Crystal record: KLiSnN2 (P-4m2)

KLiSnN2 was derived from KLiTiN2 (P-4m2; itself a randomly generated crystal) by replacing Ti by Hf, then replacing Hf by Sn.

How was it computed?
PBE: plane-wave DFT (VASP), gave the structure
PBE0@PBE: hybrid DFT (GPAW), at the PBE geometry
PET-OMat-S: machine-learned potential, relaxed for itself
r2SCAN: meta-GGA DFT (VASP), at the PBE geometry

Computing times, on virtual CPUs of a shared server
Method | k-points | One run
PBE (VASP) | 10×10×6 | not given
r2SCAN (VASP) | 10×10×6 | not given
PBE0@PBE (GPAW) | 6×6×3 | 2.6 min on 6 CPUs
PET-OMat-S | n/a | under 1 s on 1 CPU
One run is the wall time to compute the 5-atom cell from scratch, at fixed geometry with those k-points, plus any analysis of its bands, orbitals and charges, which differs between methods.

In PBE, the valence edge lies off the points of symmetry and was only roughly located, which at times puts the hole mass 10% or more off.

Where are the atoms?
Tetragonal, P-4m2 (No. 115), with a = 3.737 Å, c = 6.319 Å
Li 1d (0, 0, 1/2)
N 2g (1/2, 0, 0.339)
K 1a (0, 0, 0)
Sn 1c (1/2, 1/2, 1/2)

What is known of its stability?
At 0 K, PET-OMat-S finds no imaginary vibration in a supercell of 40 atoms.

What does the calculation predict?
Property | Method and value
Band gap (eV) | PBE gives 0.52, PBE0@PBE gives 2.00, r2SCAN gives 0.78
Formation energy (eV/atom) | PBE gives −0.052, PET-OMat-S gives −0.097
Volume per atom (Å³) | PBE gives 17.65, PET-OMat-S gives 17.62
Bulk modulus (GPa) | PET-OMat-S gives 52
Harmonic-mean electron mass (m_e) | PBE gives 0.195
Harmonic-mean hole mass (m_e) | PBE gives 1.94

In PBE the gap is indirect; the valence edge is mainly N p.